Relaxed structures from a DFT study of interstitial Os in Os2Al3 (I4/mmm)

They can include metastable forms and reference structures, such as a clean host or a free molecule. Learned potentials proposed many of the starting structures, and made any amorphous part.

A periodic cell (Al75Os51), relaxed in r2SCAN:
126
Lattice="7.7646 -7.7646 7.086 7.7646 7.7646 7.086 -7.7646 7.7646 7.086" pbc="T T T"
Os 1.54 1.552 1.509
Os -1.489 1.621 1.615
Al 0.022 0.006 2.803
Al 1.528 -1.522 4.297
Al 4.659 -1.52 4.273
Al -1.547 1.55 4.322
Al 1.541 1.531 4.31
Al 4.659 1.534 4.288
Al 1.526 4.623 4.291
Al 4.659 4.61 4.284
Al -4.681 4.688 4.331
Al -1.532 4.688 4.331
Os 3.096 -3.08 5.548
Os 3.079 3.063 5.539
Os 3.099 -0.009 5.559
Os -3.106 3.122 5.559
Os 0.001 3.101 5.575
Os 4.657 -4.36 7.086
Al 1.548 -1.529 7.086
Al 4.658 -1.486 7.086
Al 1.557 1.539 7.086
Al 4.659 1.5 7.086
Al 7.76 1.539 7.086
Al 4.658 4.236 7.086
Al 1.557 4.612 7.086
Al 7.76 4.612 7.086
Al -4.658 4.659 7.086
Al -1.554 4.658 7.086
Al 4.659 6.604 7.087
Os 3.096 -3.08 8.624
Os 6.22 -3.081 8.624
Os 9.298 -3.099 8.598
Os 3.099 -0.01 8.614
Os 6.218 -0.01 8.613
Os 9.321 0 8.588
Os -3.106 3.122 8.613
Os 0.001 3.101 8.597
Os 3.08 3.062 8.633
Os 6.238 3.063 8.633
Os 9.316 3.101 8.597
Os -3.106 6.217 8.596
Os 0.021 6.217 8.586
Os 9.297 6.218 8.586
Os -3.106 9.314 8.599
Os 0.013 9.316 8.595
Os 3.03 6.161 8.691
Os 6.288 6.162 8.691
Os 3.041 9.385 8.702
Al -4.68 4.688 9.841
Al -1.532 4.688 9.841
Al -4.669 7.766 9.838
Al -1.542 7.766 9.838
Al 4.658 -4.625 9.928
Al 7.798 -4.626 9.9
Al 1.528 -1.523 9.875
Al 4.659 -1.521 9.899
Al 7.788 -1.523 9.875
Al 1.541 1.531 9.862
Al 4.659 1.533 9.884
Al 7.776 1.53 9.862
Al -1.547 1.55 9.851
Al 1.526 4.623 9.881
Al 4.659 4.61 9.889
Al 7.791 4.623 9.881
Al 1.531 7.769 9.889
Al 4.658 7.757 9.856
Al -3.106 3.141 11.329
Al 0.022 0.005 11.369
Al 3.095 0.001 11.42
Al 6.222 0.001 11.42
Al 9.295 0.005 11.369
Al 12.423 -0.008 11.402
Al 0.034 3.139 11.358
Al 3.094 3.09 11.411
Al 6.224 3.09 11.411
Al 9.283 3.139 11.358
Al 0.024 6.241 11.383
Al 3.1 6.203 11.403
Al 6.217 6.203 11.403
Al 0.012 9.295 11.396
Al 3.099 9.314 11.408
Al 0.027 12.388 11.377
Os 10.795 -1.603 12.567
Os -1.489 1.622 12.556
Os 10.806 1.621 12.556
Os 4.659 4.649 12.65
Os -1.544 4.684 12.635
Os -1.547 7.755 12.645
Os 4.659 7.76 12.648
Os -1.527 10.827 12.625
Os 4.658 -1.548 12.662
Os 7.785 -1.548 12.672
Os 4.659 1.549 12.659
Os 1.54 1.551 12.663
Os 7.777 1.551 12.663
Os 1.534 4.665 12.66
Os 7.784 4.665 12.66
Os 1.556 7.764 12.67
Os 7.761 7.765 12.67
Os 1.552 10.865 12.661
Al 3.11 0.008 14.172
Al 6.207 0.008 14.172
Al 9.346 0.012 14.172
Al 15.5 0.012 14.172
Al 12.423 1.076 14.171
Al 0.032 3.107 14.172
Al 3.11 3.107 14.172
Al 6.208 3.107 14.172
Al 9.285 3.107 14.172
Al 0.004 6.235 14.172
Al 3.12 6.202 14.172
Al 6.198 6.202 14.172
Al 3.129 9.322 14.172
Al 6.188 9.322 14.172
Os 4.659 4.65 15.694
Os 7.784 4.665 15.684
Os 4.658 7.761 15.696
Os 7.761 7.765 15.674
Al 3.094 3.091 16.933
Al 6.224 3.09 16.933
Al 3.1 6.203 16.941
Al 6.217 6.203 16.941
Al 3.099 9.315 16.937
Al 9.283 3.139 16.986
Os 6.287 6.162 19.653
Os 9.296 6.217 19.758

A periodic cell (Al75Os51), relaxed in r2SCAN:
126
Lattice="7.7646 -7.7646 7.086 7.7646 7.7646 7.086 -7.7646 7.7646 7.086" pbc="T T T"
Os -1.547 1.547 1.498
Os 1.55 1.566 1.521
Os 1.464 -1.464 1.648
Al -0.002 0.001 2.754
Al -1.348 1.347 4.21
Al 1.561 -1.562 4.307
Al 4.641 -1.542 4.335
Al 1.557 1.552 4.305
Al 4.664 1.562 4.319
Al -4.649 4.649 4.3
Al 1.55 4.655 4.306
Al 4.654 4.657 4.314
Al 4.652 -4.653 4.416
Os -2.885 2.886 5.125
Os -0.028 3.079 5.54
Os 3.097 -3.098 5.586
Os 0.046 -0.047 5.596
Os 3.108 0.012 5.57
Os 3.101 3.107 5.57
Al 7.747 -7.748 7.085
Al 4.649 -4.65 7.085
Al 1.574 -1.575 7.085
Al 4.657 -1.526 7.085
Al -1.467 1.466 7.085
Al 7.752 1.546 7.085
Al 1.548 1.571 7.085
Al 4.659 1.553 7.085
Al 1.551 4.644 7.085
Al -1.368 4.721 7.085
Al 4.648 4.661 7.085
Al 7.682 4.683 7.085
Al -5.21 5.211 7.085
Al 4.65 7.743 7.085
Al 1.534 7.756 7.085
Os 3.097 -3.098 8.584
Os 6.224 -3.081 8.579
Os 9.322 -3.093 8.599
Os 0.046 -0.047 8.575
Os 3.108 0.012 8.601
Os 6.215 0.007 8.604
Os 9.313 0.002 8.61
Os -0.028 3.079 8.631
Os 3.101 3.107 8.601
Os 6.214 3.106 8.597
Os 9.335 3.136 8.578
Os -3.137 6.194 8.578
Os -0.003 6.215 8.609
Os 3.092 6.206 8.599
Os 6.198 6.214 8.607
Os -3.106 9.315 8.597
Os -0.008 9.314 8.604
Os 3.081 9.304 8.579
Os -2.886 2.885 9.045
Al 4.652 -4.653 9.754
Al 7.764 -4.641 9.841
Al 4.641 -1.542 9.835
Al 7.778 -1.534 9.845
Al 1.534 7.751 9.845
Al 4.64 7.764 9.841
Al 1.561 -1.562 9.864
Al 10.791 1.509 9.939
Al 1.557 1.552 9.866
Al 4.664 1.562 9.852
Al 7.768 1.564 9.866
Al -4.649 4.649 9.871
Al 7.741 4.635 9.881
Al -1.51 4.738 9.939
Al 1.55 4.655 9.865
Al 4.654 4.657 9.857
Al -4.636 7.788 9.881
Al -1.565 7.76 9.866
Al -1.348 1.347 9.96
Al 6.255 -3.026 11.317
Al 3.026 9.274 11.317
Al -0.002 0.001 11.417
Al 3.129 0.023 11.375
Al 6.2 -0.004 11.391
Al 9.298 -0.014 11.412
Al 12.404 -0.001 11.416
Al 0 3.124 11.416
Al 3.107 3.11 11.4
Al 6.202 3.1 11.405
Al 9.306 3.122 11.421
Al 0.013 6.23 11.412
Al 3.108 6.214 11.392
Al 6.212 6.207 11.391
Al 0.004 9.329 11.391
Al -0.023 12.399 11.375
Os 1.464 -1.464 12.523
Os 7.762 -1.549 12.647
Os 1.549 7.767 12.647
Os 4.685 7.792 12.626
Os 4.628 -1.571 12.679
Os 10.857 -1.558 12.658
Os -1.547 1.547 12.673
Os 7.757 1.549 12.653
Os 10.845 1.54 12.678
Os 1.55 1.566 12.65
Os 4.658 1.55 12.66
Os -1.54 4.683 12.678
Os 1.557 4.671 12.658
Os 4.657 4.663 12.656
Os 7.752 4.656 12.656
Os -1.55 7.772 12.653
Os -1.551 10.87 12.66
Os 1.571 10.901 12.679
Al 6.218 0.012 14.171
Al 3.081 0.083 14.171
Al 0.021 3.114 14.171
Al 3.103 3.116 14.171
Al 6.211 3.105 14.171
Al 9.29 3.107 14.171
Al 0.008 6.23 14.171
Al 3.12 6.213 14.171
Al 6.192 6.216 14.171
Al 3.043 9.131 14.171
Os 4.089 11.438 14.171
Os 4.657 4.663 15.687
Os 7.752 4.656 15.687
Os 4.685 7.792 15.717
Al 3.107 3.11 16.943
Al 6.202 3.1 16.938
Al 9.306 3.122 16.922
Al 3.108 6.214 16.951
Al 6.212 6.207 16.952
Os 6.198 6.214 19.736

A periodic cell (Al75Os51), relaxed in r2SCAN:
126
Lattice="7.7646 -7.7646 7.086 7.7646 7.7646 7.086 -7.7646 7.7646 7.086" pbc="T T T"
Os 1.557 -1.555 1.496
Os -1.527 1.538 1.49
Os 1.573 1.533 1.541
Al 1.567 -1.565 4.306
Al 4.635 -1.535 4.286
Al -1.467 1.528 4.346
Al 1.571 1.54 4.28
Al 4.661 1.56 4.293
Al 1.565 4.659 4.339
Al 4.669 4.659 4.311
Al -1.195 4.658 4.73
Os 3.107 0.007 5.549
Os -3.068 3.125 5.5
Os 3.121 -3.106 5.593
Os 0.016 -0.014 5.574
Os 3.116 3.105 5.563
Os 0.108 3.012 5.703
Al 4.579 -1.437 7.077
Al 1.578 1.545 7.095
Al 4.666 1.578 7.064
Al -4.655 4.659 7.064
Al 1.613 4.659 7.128
Al 4.659 4.659 7.084
Al 4.666 7.739 7.064
Al -4.651 7.757 7.094
Al 1.577 7.771 7.095
Al -1.559 4.659 7.196
Os 6.547 -3.105 8.008
Os 3.029 0.08 8.519
Os 3.029 9.236 8.519
Os 9.318 -3.106 8.595
Os -0.01 0.012 8.599
Os 6.238 0.015 8.575
Os 9.338 0.02 8.627
Os -0.01 3.117 8.618
Os 3.111 3.114 8.618
Os 6.22 3.109 8.597
Os 9.322 3.108 8.582
Os -3.112 6.22 8.564
Os -0.011 6.2 8.618
Os 3.111 6.203 8.618
Os 6.22 6.208 8.597
Os -3.111 9.321 8.604
Os -0.01 9.305 8.6
Al 7.74 -4.622 9.843
Al 7.74 -1.589 9.843
Al 1.53 -1.519 9.835
Al -4.651 4.659 9.833
Al 4.477 -1.032 9.931
Al 1.522 1.59 9.872
Al 4.665 1.598 9.865
Al 7.779 1.577 9.858
Al -1.591 4.659 9.863
Al 1.55 4.658 9.877
Al 4.673 4.659 9.865
Al 7.778 4.659 9.853
Al -4.649 7.749 9.861
Al 1.521 7.727 9.872
Al 4.665 7.719 9.865
Al 7.779 7.74 9.859
Al -1.56 7.76 9.86
Al 4.475 10.348 9.932
Os 5.276 -3.107 9.987
Al 6.297 0.024 11.432
Al 9.336 0.013 11.367
Al 12.426 -0.008 11.379
Al -0.023 3.127 11.382
Al 3.104 3.123 11.401
Al 6.224 3.113 11.404
Al 9.332 3.118 11.392
Al 12.399 3.087 11.372
Al -0.024 6.19 11.382
Al 3.104 6.194 11.401
Al 6.224 6.204 11.404
Al -0.014 9.318 11.385
Al 0 12.423 11.377
Al 3.076 12.423 11.36
Al 3.016 0.07 11.487
Al 3.015 9.246 11.487
Os 4.697 -1.573 12.586
Os 10.881 -1.552 12.65
Os 10.872 1.545 12.635
Os 1.553 1.551 12.642
Os -1.558 7.77 12.64
Os 1.552 7.766 12.642
Os 1.556 10.88 12.643
Os 4.664 1.552 12.651
Os 7.78 1.567 12.66
Os -1.621 4.658 12.67
Os 1.54 4.659 12.673
Os 4.663 4.659 12.659
Os 7.767 4.659 12.653
Os 4.664 7.764 12.651
Os -1.543 10.874 12.654
Os 7.872 -1.46 12.789
Al 0.169 2.894 14.129
Al 0.17 6.424 14.129
Al 6.188 0.017 14.184
Al 12.344 2.989 14.163
Al 3.117 3.102 14.177
Al 6.214 3.104 14.173
Al 9.297 3.101 14.152
Al 3.117 6.215 14.177
Al 6.214 6.213 14.173
Al 9.297 6.216 14.152
Al 0.013 9.333 14.161
Al 3.113 9.325 14.18
Al 6.188 9.299 14.185
Al 0.006 12.423 14.165
Al 0.013 15.513 14.161
Os 10.807 4.658 15.636
Os 4.663 4.659 15.687
Os 7.759 4.658 15.682
Os 4.654 7.761 15.691
Os 4.652 10.861 15.65
Al 3.106 3.12 16.95
Al 6.212 3.107 16.937
Al 9.294 3.071 16.921
Al 3.106 6.197 16.95
Al 6.212 6.21 16.938
Al 3.116 9.333 16.947
Al 6.204 9.322 16.946
Al 7.751 7.763 18.471
Os 6.222 6.207 19.741
Os 9.321 6.202 19.729
Os 6.206 9.312 19.727

A periodic cell (Al75Os51), relaxed in r2SCAN:
126
Lattice="7.7646 -7.7646 7.086 7.7646 7.7646 7.086 -7.7646 7.7646 7.086" pbc="T T T"
Os 1.553 1.561 1.511
Al 4.644 -1.547 4.326
Al 1.56 1.547 4.295
Al 4.667 1.557 4.309
Al 1.552 4.651 4.296
Al 4.657 4.652 4.304
Os -0.025 3.074 5.53
Os 3.111 0.007 5.56
Os 3.103 3.102 5.56
Al 4.66 -1.531 7.076
Al 4.662 1.548 7.076
Al 1.551 1.566 7.076
Al 1.554 4.638 7.076
Al -1.365 4.716 7.075
Al 4.65 4.656 7.076
Al 7.685 4.678 7.076
Al 4.653 7.738 7.076
Al 1.537 7.751 7.075
Os 6.227 -3.086 8.569
Os 9.325 -3.098 8.589
Os 3.111 0.007 8.591
Os 6.218 0.002 8.594
Os 9.316 -0.003 8.6
Os -0.026 3.074 8.621
Os 3.103 3.102 8.591
Os 6.217 3.101 8.587
Os 9.338 3.131 8.568
Os -3.134 6.189 8.568
Os 0 6.21 8.6
Os 3.095 6.201 8.589
Os 6.201 6.209 8.597
Os -3.103 9.31 8.587
Os -0.005 9.309 8.594
Os 3.083 9.299 8.569
Os 6.22 9.306 8.574
Os 9.231 6.295 8.724
Os -2.882 2.881 9.035
Al 7.767 -4.645 9.831
Al 4.644 -1.547 9.826
Al 7.78 -1.539 9.835
Al 4.667 1.557 9.842
Al 4.657 4.652 9.847
Al 1.537 7.746 9.835
Al 4.643 7.759 9.831
Al 7.766 7.761 9.831
Al 1.56 1.547 9.856
Al 10.794 1.505 9.929
Al 7.771 1.559 9.856
Al 7.744 4.63 9.872
Al -1.507 4.734 9.93
Al 1.552 4.65 9.855
Al -4.633 7.783 9.872
Al -1.562 7.755 9.856
Al 6.257 -3.032 11.308
Al 6.42 9.107 11.287
Al 3.029 9.269 11.307
Al 3.132 0.018 11.365
Al 6.202 -0.009 11.381
Al 9.301 -0.019 11.402
Al 12.407 -0.006 11.406
Al 0.002 3.119 11.406
Al 3.109 3.105 11.39
Al 6.205 3.095 11.395
Al 9.309 3.117 11.411
Al 0.016 6.225 11.402
Al 3.111 6.209 11.382
Al 6.215 6.202 11.381
Al 9.329 6.198 11.383
Al 0.007 9.324 11.381
Al -0.021 12.394 11.366
Al 3.118 12.409 11.376
Al 12.419 3.107 11.492
Os 4.881 10.645 12.202
Os 7.764 -1.554 12.638
Os 10.86 -1.563 12.648
Os 4.661 1.545 12.65
Os 7.76 1.544 12.643
Os 1.553 1.561 12.64
Os 1.56 4.666 12.648
Os 4.659 4.658 12.646
Os 7.755 4.651 12.646
Os -1.547 7.767 12.643
Os 1.551 7.762 12.638
Os 4.687 7.787 12.616
Os 4.63 -1.576 12.669
Os 10.848 1.535 12.668
Os -1.538 4.678 12.668
Os 10.864 4.662 12.662
Os 7.814 7.713 12.672
Os -1.548 10.865 12.65
Os 1.573 10.896 12.669
Al 6.22 0.006 14.162
Al 15.515 0.012 14.162
Al 3.083 0.078 14.162
Al 0.024 3.109 14.162
Al 3.105 3.111 14.162
Al 6.214 3.1 14.162
Al 9.293 3.102 14.161
Al 12.416 3.11 14.162
Al 0.011 6.225 14.162
Al 3.123 6.208 14.162
Al 6.195 6.211 14.162
Al 9.342 6.185 14.162
Al 3.046 9.126 14.162
Al 6.301 9.226 14.162
Al -0.009 9.306 14.162
Os 4.091 11.433 14.162
Al 2.557 12.97 14.162
Os 4.66 4.658 15.677
Os 7.755 4.651 15.677
Os 10.864 4.662 15.661
Os 7.814 7.713 15.651
Os 4.687 7.787 15.707
Al 12.419 3.107 16.831
Al 3.109 3.105 16.933
Al 6.205 3.095 16.928
Al 9.308 3.118 16.912
Al 3.111 6.209 16.941
Al 6.215 6.202 16.942
Al 9.329 6.198 16.94
Al 3.118 12.408 16.947
Al 6.419 9.106 17.037
Al 7.766 7.761 18.493
Os 9.231 6.296 19.599
Os 6.201 6.209 19.726
Os 6.22 9.306 19.749

A periodic cell (Al75Os51), relaxed in r2SCAN:
126
Lattice="7.7646 -7.7646 7.086 7.7646 7.7646 7.086 -7.7646 7.7646 7.086" pbc="T T T"
Os 1.544 1.576 1.526
Os 1.491 -1.487 1.609
Al 0.022 -0.006 2.769
Al 4.667 -4.666 4.327
Al 1.565 -1.566 4.319
Al 4.646 -1.566 4.319
Al 1.549 1.562 4.332
Al 4.662 1.562 4.332
Al 1.556 4.656 4.324
Al 4.655 4.656 4.324
Os -2.629 2.996 5.432
Os 3.106 0.005 5.577
Os 0.017 3.104 5.603
Os 3.106 3.106 5.582
Al 7.761 -7.752 7.083
Al 7.764 -4.658 7.086
Al 1.589 -1.579 7.103
Al 4.622 -1.579 7.103
Al 7.7 1.408 7.127
Al 1.566 1.536 7.1
Al 4.646 1.536 7.1
Al 1.569 4.666 7.099
Al 4.642 4.666 7.099
Al -1.523 4.758 7.119
Al 7.735 4.758 7.119
Al 1.581 7.773 7.104
Al 4.63 7.773 7.104
Al -4.659 5.412 7.282
Os 6.222 -3.1 8.601
Os 9.318 -3.114 8.606
Os 3.106 0.005 8.619
Os 6.207 -0.018 8.613
Os 9.298 -0.029 8.638
Os -3.088 3.097 8.575
Os -0.023 3.097 8.589
Os 3.106 3.097 8.607
Os 6.234 3.098 8.589
Os 9.299 3.097 8.575
Os 0.001 6.212 8.611
Os 3.106 6.195 8.613
Os 6.21 6.212 8.611
Os -3.098 9.341 8.612
Os -0.019 9.293 8.595
Os 3.105 9.332 8.64
Os 6.23 9.293 8.595
Os -3.044 6.277 8.695
Al 4.744 -4.69 9.871
Al 7.76 -4.651 9.852
Al 1.552 -1.537 9.854
Al 4.659 -1.537 9.854
Al 7.791 -1.548 9.851
Al 7.759 1.538 9.878
Al 1.537 1.559 9.864
Al 4.674 1.558 9.864
Al -1.55 4.645 9.878
Al 1.543 4.646 9.861
Al 4.669 4.646 9.861
Al 7.761 4.646 9.878
Al 1.575 7.746 9.863
Al 4.636 7.746 9.863
Al -4.659 7.817 9.904
Al -1.576 7.758 9.855
Al 3.106 -3.052 11.314
Al 6.299 -2.971 11.328
Al -0.141 9.121 11.289
Al 6.352 9.121 11.289
Al 3.106 0.027 11.383
Al 6.23 0.004 11.392
Al 9.329 0.001 11.407
Al 12.412 0.001 11.407
Al -0.015 3.106 11.405
Al 3.106 3.104 11.393
Al 6.226 3.106 11.405
Al 9.308 3.099 11.412
Al -0.017 6.189 11.387
Al 3.106 6.188 11.395
Al 6.228 6.19 11.387
Al 3.106 9.33 11.422
Os 1.075 10.761 12.518
Os 1.535 -1.534 12.64
Os 4.676 -1.534 12.64
Os 1.538 1.561 12.644
Os 4.673 1.561 12.644
Os 1.515 7.745 12.628
Os 4.696 7.746 12.628
Os 10.87 -1.557 12.664
Os 7.794 -1.537 12.681
Os 7.765 1.548 12.663
Os 10.87 1.559 12.659
Os -1.557 4.649 12.667
Os 7.768 4.65 12.667
Os 10.87 4.642 12.659
Os 1.547 4.65 12.652
Os 4.664 4.65 12.652
Os -1.594 7.718 12.685
Os 7.805 7.718 12.685
Os -1.57 10.868 12.689
Os 3.105 11.137 13.481
Al 6.215 0.013 14.169
Al 3.106 0.176 14.18
Al 3.106 3.111 14.171
Al 6.212 3.107 14.172
Al 9.317 3.099 14.186
Al 12.423 3.099 14.186
Al 0.004 6.192 14.171
Al 3.106 6.161 14.172
Al 6.207 6.192 14.171
Al 6.275 9.173 14.213
Al 3.105 8.914 14.259
Os 4.658 4.651 15.692
Os 7.754 4.665 15.687
Os 4.677 7.736 15.724
Os 7.768 7.747 15.698
Os 10.87 4.625 15.752
Al 6.216 3.113 16.938
Al 6.185 6.217 16.937
Al 3.106 3.109 16.957
Al 9.231 3.074 16.957
Al 3.106 6.187 16.968
Al 3.106 9.312 16.963
Al 6.217 9.302 16.964
Al 3.105 12.417 16.963
Al 7.677 4.794 18.414
Al 7.746 7.768 18.478
Os 6.211 9.312 19.749
Os 6.182 6.228 19.767

A periodic cell (Al75Os51), relaxed in r2SCAN:
126
Lattice="7.7646 -7.7646 7.086 7.7646 7.7646 7.086 -7.7646 7.7646 7.086" pbc="T T T"
Os -1.534 1.546 1.516
Os 1.562 1.561 1.52
Os 1.543 -1.524 1.552
Al 0.035 -0.005 2.765
Al 4.676 -4.652 4.327
Al 1.573 -1.555 4.321
Al 4.656 -1.555 4.321
Al 1.565 1.555 4.324
Al 4.665 1.555 4.324
Al 1.558 4.649 4.332
Al 4.672 4.649 4.332
Os -2.62 3.214 5.432
Os 3.115 -3.112 5.573
Os 0.038 -0.016 5.595
Os 3.115 0.004 5.578
Os 0.026 3.108 5.603
Os 3.115 3.106 5.582
Al 4.667 -4.652 7.1
Al 1.591 -1.562 7.104
Al 4.639 -1.562 7.104
Al 1.578 1.546 7.099
Al 4.651 1.546 7.1
Al 7.745 1.453 7.118
Al 1.575 4.675 7.1
Al 4.655 4.675 7.1
Al -1.48 4.802 7.126
Al 7.71 4.803 7.126
Al -4.651 5.063 7.173
Os 6.239 -3.082 8.595
Os 9.317 -3.13 8.612
Os 0.01 0 8.611
Os 3.115 0.016 8.613
Os 6.219 -0.001 8.611
Os -3.079 3.114 8.574
Os -0.014 3.114 8.589
Os 3.115 3.114 8.607
Os 6.244 3.114 8.589
Os 9.308 3.114 8.574
Os -3.078 6.24 8.638
Os 0.013 6.229 8.613
Os 3.115 6.206 8.619
Os 6.216 6.229 8.612
Os -3.097 9.325 8.606
Os -0.001 9.311 8.602
Os 9.265 -0.067 8.695
Os 3.115 9.351 8.666
Al 7.768 -4.667 9.852
Al 4.753 -4.628 9.872
Al 1.584 -1.535 9.864
Al 4.645 -1.535 9.864
Al 7.796 -1.547 9.855
Al -1.542 1.566 9.877
Al 1.551 1.565 9.861
Al 4.678 1.565 9.861
Al 7.771 1.565 9.877
Al -4.65 4.663 9.877
Al -1.539 4.673 9.878
Al 1.546 4.652 9.864
Al 4.684 4.652 9.864
Al 7.768 4.673 9.878
Al 1.562 7.747 9.854
Al 4.668 7.748 9.854
Al -4.65 7.789 9.882
Al -1.57 7.759 9.851
Al 6.361 -2.91 11.29
Al -0.078 9.181 11.329
Al 6.308 9.182 11.329
Al 3.114 9.263 11.314
Al -0.008 0.022 11.387
Al 3.115 0.023 11.395
Al 6.237 0.022 11.387
Al 9.339 0.012 11.405
Al 12.42 0.012 11.405
Al -0.006 3.104 11.405
Al 3.115 3.107 11.393
Al 6.236 3.104 11.405
Al 9.318 3.112 11.413
Al -0.01 6.207 11.392
Al 3.115 6.183 11.383
Al 6.239 6.207 11.392
Al 3.115 12.411 11.421
Os 1.085 10.979 12.517
Os 4.705 -1.534 12.628
Os 1.547 4.65 12.644
Os 4.682 4.65 12.644
Os 1.544 7.744 12.64
Os 4.685 7.744 12.64
Os 10.879 -1.559 12.663
Os 7.814 -1.507 12.685
Os -1.548 1.562 12.667
Os 1.556 1.561 12.652
Os 4.673 1.561 12.652
Os 7.777 1.562 12.667
Os 10.879 1.569 12.659
Os -1.545 4.663 12.663
Os 7.774 4.663 12.663
Os -1.574 7.748 12.681
Os -1.562 10.872 12.69
Os 3.114 10.604 13.482
Al 0.013 0.019 14.171
Al 6.216 0.019 14.171
Al 9.363 0.025 14.189
Al 12.396 0.025 14.189
Al 3.115 0.05 14.172
Al 0.008 3.104 14.172
Al 3.115 3.1 14.171
Al 6.221 3.104 14.172
Al 9.327 3.113 14.187
Al 3.115 6.035 14.18
Al 0.005 6.198 14.17
Al 6.224 6.198 14.17
Al 6.249 9.218 14.204
Al 3.114 8.564 14.368
Os 4.676 4.635 15.698
Os 10.879 4.643 15.726
Os 7.755 4.683 15.682
Os 4.729 7.698 15.781
Al 6.226 3.098 16.938
Al 6.198 6.218 16.941
Al 3.115 3.102 16.957
Al 9.241 3.137 16.958
Al 3.115 6.158 16.991
Al 3.114 9.324 16.963
Al 7.633 4.855 18.376
Os 9.289 6.231 19.714
Os 6.179 6.258 19.771

A periodic cell (Al75Os51), relaxed in r2SCAN:
126
Lattice="7.7646 -7.7646 7.086 7.7646 7.7646 7.086 -7.7646 7.7646 7.086" pbc="T T T"
Os 1.564 -1.555 1.507
Os 1.551 1.553 1.538
Al -1.372 4.135 4.248
Al 4.664 -4.656 4.32
Al 1.554 -1.555 4.302
Al 4.695 -1.555 4.317
Al 1.582 1.514 4.308
Al 4.664 1.546 4.32
Al 1.574 4.622 4.345
Al -4.636 4.693 4.337
Al 4.656 4.658 4.328
Os 3.114 -3.097 5.562
Os 3.114 -0.014 5.562
Os 3.114 3.091 5.58
Os 0.075 3.022 5.661
Os -3.443 6.21 6.172
Al 4.663 -1.555 6.984
Al 4.681 -4.679 7.081
Al 7.755 -4.654 7.086
Al 7.759 -1.555 7.116
Al 7.755 1.543 7.086
Al 1.526 1.558 7.085
Al 4.681 1.568 7.082
Al -1.475 4.54 7.103
Al 1.571 4.652 7.114
Al 4.654 4.654 7.093
Al 7.751 4.653 7.089
Al 1.572 7.767 7.114
Al 4.654 7.764 7.093
Al 7.751 7.766 7.089
Os 2.996 0.091 8.477
Os 9.313 -3.098 8.623
Os 9.313 -0.012 8.623
Os -0.003 3.096 8.631
Os 3.088 3.118 8.605
Os 6.205 3.103 8.615
Os 9.316 3.101 8.624
Os -3.039 6.209 8.596
Os -0.017 6.209 8.587
Os 3.101 6.209 8.613
Os 6.205 6.209 8.607
Os -3.102 9.321 8.625
Os -0.003 9.323 8.631
Os 3.088 9.301 8.605
Os 6.205 9.315 8.615
Os 6.172 -3.089 8.68
Os 6.172 -0.022 8.68
Al 4.299 -1.555 9.449
Al 7.853 -4.732 9.779
Al 4.571 1.575 9.834
Al 7.853 1.621 9.779
Al 7.793 -1.555 9.906
Al 1.533 1.564 9.899
Al -1.531 4.638 9.893
Al -4.637 4.677 9.884
Al 1.537 4.668 9.873
Al 4.645 4.664 9.862
Al 7.764 4.674 9.865
Al -4.637 7.741 9.884
Al 7.765 7.744 9.865
Al -1.531 7.781 9.893
Al 1.537 7.75 9.874
Al 4.645 7.755 9.862
Os 5.593 -1.556 11.278
Al 6.392 0.519 11.335
Al 3.128 -0.038 11.423
Al 9.339 0.032 11.431
Al 12.421 -0.003 11.414
Al -0.012 3.119 11.405
Al 3.089 3.128 11.407
Al 6.203 3.149 11.401
Al 9.347 3.14 11.394
Al -0.01 6.21 11.432
Al 3.09 6.209 11.413
Al 6.196 6.209 11.401
Al -0.012 9.3 11.405
Al 3.089 9.291 11.407
Al 6.204 9.27 11.401
Al -0.002 12.435 11.402
Os 1.53 1.571 12.639
Os 7.758 4.664 12.648
Os 7.758 7.754 12.648
Os 1.531 10.848 12.639
Os 7.826 -1.555 12.715
Os 10.874 -1.555 12.67
Os 4.63 1.566 12.691
Os 7.839 1.631 12.747
Os 10.878 1.563 12.666
Os -1.548 4.648 12.701
Os 1.547 4.659 12.683
Os 4.649 4.66 12.668
Os -1.548 7.771 12.702
Os 1.547 7.76 12.684
Os 4.649 7.758 12.669
Os -1.55 10.872 12.661
Os 4.631 10.853 12.69
Al 9.255 6.209 14.138
Al 6.289 0.114 14.189
Al 2.934 0.21 14.223
Al 3.091 3.12 14.191
Al 6.202 3.129 14.202
Al 9.291 3.096 14.171
Al 3.098 6.209 14.187
Al 6.21 6.209 14.182
Al 3.091 9.299 14.191
Al 6.202 9.29 14.202
Al 2.935 12.209 14.223
Os 10.76 4.563 15.563
Os 4.647 4.66 15.697
Os 7.753 4.656 15.702
Os 4.647 7.758 15.697
Os 7.753 7.763 15.702
Os 4.662 10.863 15.711
Al 12.336 3.079 16.92
Al 9.303 6.21 16.927
Al 3.118 3.104 16.967
Al 6.207 3.111 16.973
Al 9.297 3.09 16.985
Al 3.104 6.209 16.974
Al 6.2 6.21 16.954
Al 3.118 9.314 16.967
Al 6.207 9.308 16.973
Al 7.762 7.748 18.488
Os 6.215 9.312 19.747
Os 6.206 6.209 19.751
Os 9.315 6.21 19.757
